Relaxed point defects in CdZnSn2Sb4 (I-4)

Each is one defect in a periodic cell, named by the atoms that it adds and removes. Nearby atoms may have rearranged, and its site needn't be the most stable one. Unless it was free, the lattice is the bulk crystal's, which may come from another functional.

One interstitial Co atom (Cd6CoSb24Sn12Zn6, charge -2, atomic moments summing to 1 μB), relaxed in r2SCAN+rVV10:
49
Lattice="3.1973 -9.5919 -6.3951 3.1973 9.5919 -6.3951 9.5919 -3.1973 6.3951" pbc="T T T"
Zn 6.24 -3.175 -9.604
Sn 9.507 0.022 -9.552
Sb 7.837 -1.711 -8.035
Sb 4.865 1.793 -7.995
Sb 4.775 -4.544 -7.914
Sn 6.397 -6.354 -6.442
Cd 9.589 -3.168 -6.374
Sn 6.372 0.044 -6.383
Cd 9.576 3.278 -6.261
Sn 6.333 6.388 -6.345
Cd 3.098 -3.017 -6.181
Sb 4.696 -7.87 -4.752
Sb 14.499 -4.773 -4.809
Sb 8.004 -4.788 -4.721
Sb 11.075 -1.467 -4.715
Sb 8.058 1.546 -4.677
Sb 4.628 4.881 -4.664
Sb 4.679 -1.377 -4.628
Co 13.187 -6.957 -3.928
Zn 9.38 -6.402 -3.224
Zn 3.212 -6.345 -3.179
Sn 12.838 -3.127 -3.202
Sn 12.69 3.241 -3.172
Sn 6.383 -3.096 -3.142
Zn 9.524 -0.012 -3.123
Zn 3.198 0.194 -3.12
Sn 6.364 3.221 -3.143
Sb 11.723 -5.578 -2.326
Sb 11.128 -11.189 -1.661
Sb 1.707 -1.517 -1.695
Sb 8.072 4.943 -1.653
Sb 7.955 -7.876 -1.587
Sb 4.723 -4.846 -1.609
Sb 11.101 1.5 -1.615
Sb 8.255 -1.703 -1.533
Sb 4.82 1.487 -1.516
Sn 9.986 -3.597 -0.161
Cd 0.073 0.049 -0.101
Sn 9.575 -9.544 0.006
Cd 6.514 -0.223 -0.012
Sn 9.531 3.192 -0.027
Cd 12.714 -0.027 0.114
Sb 7.958 -4.591 1.642
Sb 7.711 1.7 1.604
Sb 11.221 -8.022 1.726
Sb 4.822 -1.655 1.707
Sb 11.167 -1.713 1.693
Zn 6.413 -3.143 3.207
Sn 9.602 0.108 3.163

One interstitial Co atom (Cd6CoSb24Sn12Zn6, atomic moments summing to 1.2 μB), loosely relaxed in r2SCAN+rVV10:
49
Lattice="3.1973 -9.5919 -6.3951 3.1973 9.5919 -6.3951 9.5919 -3.1973 6.3951" pbc="T T T"
Zn 6.698 -3.019 -9.507
Sb 4.892 -4.432 -8.153
Sb 8.099 -1.557 -7.898
Sb 4.908 1.791 -7.946
Sn 6.154 -6.35 -6.466
Sn 12.771 0.022 -6.374
Cd 9.59 3.192 -6.387
Sn 6.39 6.367 -6.386
Cd 9.602 -3.279 -6.272
Sn 6.401 0.043 -6.336
Cd 3.156 3.222 -6.306
Sb 7.96 -4.948 -4.774
Sb 4.636 -8.006 -4.733
Sb 4.684 -1.512 -4.731
Sb 11.116 -1.535 -4.701
Sb 8.092 1.563 -4.678
Sb 4.713 4.879 -4.694
Sb 14.405 -4.95 -4.534
Co 13.048 -7.14 -3.97
Zn 9.662 -6.347 -3.278
Sn 6.468 -9.498 -3.176
Zn 3.236 -6.402 -3.193
Sn 6.405 -3.181 -3.23
Zn 3.213 0.029 -3.191
Zn 9.649 0.044 -3.193
Sn 12.844 -3.092 -3.096
Sn 6.426 3.252 -3.142
Sb 4.754 -4.868 -1.657
Sb 11.103 -4.812 -1.683
Sb 8.066 -1.474 -1.698
Sb 11.186 1.535 -1.664
Sb 4.633 1.621 -1.656
Sb 11.148 -11.271 -1.567
Sb 8.148 -7.811 -1.647
Sb 1.688 -1.501 -1.631
Sb 8.112 4.953 -1.609
Cd 6.165 -0.152 -0.184
Sn 9.519 3.101 -0.05
Cd 12.735 -6.329 -0.006
Sn 9.536 -3.177 -0.012
Cd 12.709 6.229 0.061
Sb 7.67 1.522 1.536
Sb 11.319 -8.073 1.652
Sb 7.898 -4.73 1.674
Sb 4.862 -1.704 1.708
Sb 11.238 -1.693 1.674
Sn 9.647 -6.376 3.175
Zn 6.47 -3.158 3.224
Sn 9.541 -0.01 3.181

One interstitial Co atom (Cd6CoSb24Sn12Zn6, charge +2, atomic moments summing to 2.5 μB), loosely relaxed in r2SCAN+rVV10:
49
Lattice="3.1973 -9.5919 -6.3951 3.1973 9.5919 -6.3951 9.5919 -3.1973 6.3951" pbc="T T T"
Zn 6.62 -3.091 -9.612
Sb 4.995 -4.647 -8.148
Sb 7.98 -1.584 -7.987
Sb 4.904 1.799 -8.023
Cd 3.209 -3.153 -6.413
Cd 9.568 -3.226 -6.388
Sn 6.355 0.046 -6.383
Cd 9.572 3.182 -6.403
Sn 6.288 -6.44 -6.319
Cd 15.866 -3.381 -6.235
Sb 8.06 -4.89 -4.753
Sb 11.028 -1.456 -4.803
Sb 4.703 4.874 -4.791
Sb 4.608 -7.997 -4.684
Sb 4.697 -1.527 -4.731
Sb 8.042 1.558 -4.728
Sb 14.197 -5.065 -4.514
Sn 6.444 -9.521 -3.179
Zn 9.65 -6.356 -3.236
Zn 3.235 -6.319 -3.203
Sn 6.424 -3.18 -3.196
Sn 12.789 -2.975 -3.226
Zn 3.194 -0.016 -3.152
Zn 9.583 0.066 -3.222
Sn 6.384 3.258 -3.212
Co 12.408 -6.711 -2.824
Sb 8.126 -7.812 -1.666
Sb 4.756 -4.848 -1.651
Sb 11.13 -4.699 -1.716
Sb 8.085 -1.465 -1.673
Sb 11.161 1.519 -1.705
Sb 4.67 1.594 -1.673
Sb 8.054 4.952 -1.688
Sb 1.643 -1.475 -1.588
Sb 11.15 -11.29 -1.549
Cd 6.239 -0.072 -0.076
Sn 9.533 3.163 -0.134
Sn 9.578 -9.541 -0.013
Sn 3.215 -3.183 -0.006
Cd 12.743 0.015 0.001
Sn 9.48 -3.164 0.087
Sb 11.305 -8.036 1.623
Sb 11.31 -1.697 1.65
Sb 7.913 1.597 1.585
Sb 7.861 -4.773 1.694
Sb 4.876 -1.675 1.711
Sn 9.65 -6.364 3.189
Zn 6.466 -3.141 3.22
Sn 9.62 -0.048 3.216
